Relaxed structures: Fm-3m Ag(100) on P63mc InN(10-10)

7 cells of Ag(100) on 3 of InN(10-10), with [01-3] along [1-21-3]; the film is strained by +4.5% and −0.3% in the plane and −2.9% along its normal. The learned potential PET-MAD placed the film on the substrate, for up to three pairs of terminations. DFT then relaxed up to 6 Å on each side of the interface, with the rest of the substrate held and the rest of the film rigid, and the same atoms of each slab alone.

The interface (Ag42In48N48), relaxed in r2SCAN+rVV10:
138
Lattice="3.5404 5.723 0 -7.0808 5.723 0 0 0 48" pbc="T T F"
N -1.771 3.538 6.756
N 1.769 3.538 6.756
N -1.771 9.261 6.756
In -5.313 5.551 7.045
In -1.772 5.551 7.045
In 1.768 5.551 7.045
In -3.54 2.881 7.687
In 0 2.881 7.687
In -3.54 8.604 7.687
N -0.002 0.724 7.771
N -3.542 6.447 7.771
N -0.002 6.447 7.771
N -3.541 3.559 9.805
N -0.001 3.559 9.805
N -3.541 9.282 9.805
In -3.542 5.714 9.873
In -0.001 5.714 9.873
In -3.542 11.437 9.873
In -1.771 2.888 10.822
In 1.77 2.888 10.822
N -5.312 6.438 10.832
N -1.772 6.438 10.832
N 1.769 6.438 10.832
In -1.771 8.611 10.822
N -1.77 3.566 12.877
N 1.77 3.566 12.877
In -5.311 5.734 12.877
In -1.77 5.734 12.877
In 1.77 5.734 12.877
N -1.77 9.289 12.877
N 0 0.705 13.899
In -3.54 2.872 13.899
In 0 2.872 13.899
N -3.54 6.428 13.899
N 0 6.428 13.899
In -3.54 8.595 13.899
In 0 0.011 15.943
N -3.54 3.566 15.943
N 0 3.566 15.943
In -3.54 5.734 15.943
In 0 5.734 15.943
N -3.54 9.289 15.943
In -1.77 2.872 16.965
In 1.77 2.872 16.965
N -5.311 6.428 16.965
N -1.77 6.428 16.965
N 1.77 6.428 16.965
In -1.77 8.595 16.965
N -1.77 3.566 19.009
N 1.77 3.566 19.009
In -5.311 5.734 19.009
In -1.77 5.734 19.009
In 1.77 5.734 19.009
N -1.77 9.289 19.009
N 0 0.705 20.032
In -3.54 2.872 20.032
In 0 2.872 20.032
N -3.54 6.428 20.032
N 0 6.428 20.032
In -3.54 8.595 20.032
In 0 0.011 22.076
N -3.54 3.566 22.076
N 0 3.566 22.076
In -3.54 5.734 22.076
In 0 5.734 22.076
N -3.54 9.289 22.076
In -1.77 2.872 23.098
In 1.77 2.872 23.098
N -5.311 6.428 23.098
N -1.77 6.428 23.098
N 1.77 6.428 23.098
In -1.77 8.595 23.098
N -1.772 3.57 25.137
N 1.778 3.572 25.138
In -5.311 5.735 25.141
In -1.774 5.737 25.146
In 1.77 5.74 25.148
N -1.765 9.293 25.136
In -3.54 2.863 26.149
In 0.002 2.869 26.129
In -3.53 8.586 26.136
N 0.006 0.707 26.16
N -3.549 6.428 26.161
N -0.004 6.426 26.157
In 0.017 0.029 28.226
N -3.518 3.601 28.186
N 0.02 3.582 28.179
In -3.541 5.769 28.234
In -0.012 5.756 28.23
N -3.513 9.311 28.184
In -5.285 8.591 29.144
In -1.743 2.846 29.173
N 1.774 6.436 29.163
N -1.776 6.497 29.155
In -1.739 8.634 29.23
N -5.321 6.418 29.288
Ag -4.853 5.033 31.22
Ag 1.748 5.768 31.289
Ag -2.203 6.557 31.36
Ag -3.719 9.102 31.448
Ag 0.771 1.732 31.456
Ag -0.739 4.15 31.451
Ag 0.256 8.348 31.495
Ag 1.323 3.805 33.341
Ag -4.249 7.024 33.341
Ag -1.253 2.107 33.367
Ag -2.78 4.636 33.366
Ag -0.209 6.226 33.371
Ag -1.747 8.697 33.353
Ag -3.264 11.149 33.365
Ag 0.8 1.75 35.322
Ag -0.727 4.181 35.331
Ag -4.783 5.008 35.347
Ag -2.241 6.649 35.336
Ag 0.281 8.286 35.335
Ag -3.762 9.09 35.341
Ag 1.799 5.819 35.352
Ag -1.234 2.146 37.31
Ag 1.295 3.781 37.31
Ag -2.751 4.599 37.31
Ag -0.222 6.234 37.31
Ag -4.268 7.052 37.31
Ag -1.74 8.687 37.31
Ag -3.257 11.14 37.31
Ag 0.786 1.736 39.301
Ag -0.731 4.188 39.301
Ag -4.777 5.006 39.301
Ag 1.798 5.824 39.301
Ag -2.248 6.641 39.301
Ag 0.281 8.276 39.301
Ag -3.766 9.094 39.301
Ag -1.239 2.146 41.243
Ag 1.29 3.781 41.243
Ag -2.756 4.598 41.243
Ag -0.227 6.234 41.243
Ag -4.273 7.051 41.243
Ag -1.745 8.686 41.243
Ag -3.262 11.139 41.243

The strained slab of Fm-3m Ag(100) alone (Ag42), relaxed in r2SCAN+rVV10:
42
Lattice="3.5404 5.723 0 -7.0808 5.723 0 0 0 23.04" pbc="T T F"
Ag 0.789 1.738 6.598
Ag -0.729 4.191 6.598
Ag -4.775 5.008 6.598
Ag 1.8 5.826 6.598
Ag -2.246 6.644 6.598
Ag 0.283 8.279 6.598
Ag -3.763 9.096 6.598
Ag -1.232 2.146 8.541
Ag 1.297 3.781 8.541
Ag -2.75 4.599 8.541
Ag -0.221 6.234 8.541
Ag -4.267 7.052 8.541
Ag -1.738 8.687 8.541
Ag -3.255 11.139 8.541
Ag 0.792 1.736 10.531
Ag -0.725 4.189 10.531
Ag -4.771 5.007 10.531
Ag 1.804 5.824 10.531
Ag -2.242 6.642 10.531
Ag 0.287 8.277 10.531
Ag -3.759 9.095 10.531
Ag -1.229 2.145 12.509
Ag 1.3 3.781 12.509
Ag -2.746 4.598 12.509
Ag -0.218 6.233 12.509
Ag -4.264 7.051 12.509
Ag -1.735 8.686 12.509
Ag -3.252 11.139 12.509
Ag 0.791 1.735 14.5
Ag -0.726 4.187 14.5
Ag -4.772 5.005 14.5
Ag 1.802 5.822 14.5
Ag -2.244 6.64 14.5
Ag 0.285 8.275 14.5
Ag -3.761 9.093 14.5
Ag -1.234 2.145 16.442
Ag 1.295 3.78 16.442
Ag -2.751 4.597 16.442
Ag -0.223 6.232 16.442
Ag -4.269 7.05 16.442
Ag -1.74 8.685 16.442
Ag -3.257 11.138 16.442
